Relaxed structures: bilayer HfGeTe4

The layers stand free in vacuum.

One layer alone (2 Ge, 2 Hf and 8 Te atoms), relaxed in r2SCAN+rVV10:
12
Lattice="3.989 0 0 0 11.0079 0 0 0 30.24" pbc="T T F"
Te 0 5.847 15.48
Te 0 3.428 16.75
Te 1.995 8.505 17.061
Hf 1.995 5.481 17.616
Te 1.995 0.836 18.751
Ge 0 8.912 18.811
Ge 1.995 3.409 19.541
Te 0 6.34 19.602
Hf 0 10.984 20.737
Te 0 3.001 21.292
Te 1.995 8.931 21.603
Te 1.995 0.343 22.874
